Relaxed crystal structures

YPt4In4 (P63/mmc), relaxed in r2SCAN:
{"group": "P6_3/mmc", "cell": {"a": 4.567, "c": 20.069}, "sites": [["Y", "2c", "1/3", "2/3", 0.25], ["Pt", "4f", "1/3", "2/3", 0.0946], ["Pt", "4f", "1/3", "2/3", 0.6799], ["In", "4e", 0, 0, 0.1414], ["In", "4f", "1/3", "2/3", 0.5417]]}

Pt6ZnIn (P4/mmm), relaxed in r2SCAN:
{"group": "P4/mmm", "cell": {"a": 3.96, "c": 7.895}, "sites": [["Pt", "1a", 0, 0, 0], ["Pt", "1b", 0, 0, 0.5], ["Pt", "4i", 0, 0.5, 0.2402], ["Zn", "1c", 0.5, 0.5, 0], ["In", "1d", 0.5, 0.5, 0.5]]}

YRuIn5 (P4/mmm), relaxed in r2SCAN:
{"group": "P4/mmm", "cell": {"a": 4.621, "c": 7.502}, "sites": [["Y", "1a", 0, 0, 0], ["Ru", "1b", 0, 0, 0.5], ["In", "1c", 0.5, 0.5, 0], ["In", "4i", 0, 0.5, 0.3035]]}

TiPt12In3 (P4/mmm), relaxed in r2SCAN:
{"group": "P4/mmm", "cell": {"a": 3.99, "c": 15.961}, "sites": [["Ti", "1a", 0, 0, 0], ["Pt", "1c", 0.5, 0.5, 0], ["Pt", "1d", 0.5, 0.5, 0.5], ["Pt", "2h", 0.5, 0.5, 0.2456], ["Pt", "4i", 0, 0.5, 0.1174], ["Pt", "4i", 0, 0.5, 0.3735], ["In", "1b", 0, 0, 0.5], ["In", "2g", 0, 0, 0.2485]]}

TiPt12In3 (Im-3m), relaxed in r2SCAN:
{"group": "Im-3m", "cell": {"a": 7.982}, "sites": [["Ti", "2a", 0, 0, 0], ["In", "6b", 0, 0.5, 0.5], ["Pt", "24h", 0, 0.2458, 0.2458]]}

YIn2Pb (P4/mmm), relaxed in r2SCAN:
{"group": "P4/mmm", "cell": {"a": 4.599, "c": 4.918}, "sites": [["Y", "1a", 0, 0, 0], ["In", "2e", 0, 0.5, 0.5], ["Pb", "1c", 0.5, 0.5, 0]]}

PtCuIn4 (P4/mmm), relaxed in r2SCAN:
{"group": "P4/mmm", "cell": {"a": 4.495, "c": 6.35}, "sites": [["Pt", "1a", 0, 0, 0], ["Cu", "1d", 0.5, 0.5, 0.5], ["In", "4i", 0, 0.5, 0.2545]]}

YIn3 (Pm-3m), relaxed in LDA:
{"group": "Pm-3m", "cell": {"a": 4.51}, "sites": [["Y", "1a", 0, 0, 0], ["In", "3c", 0, 0.5, 0.5]]}
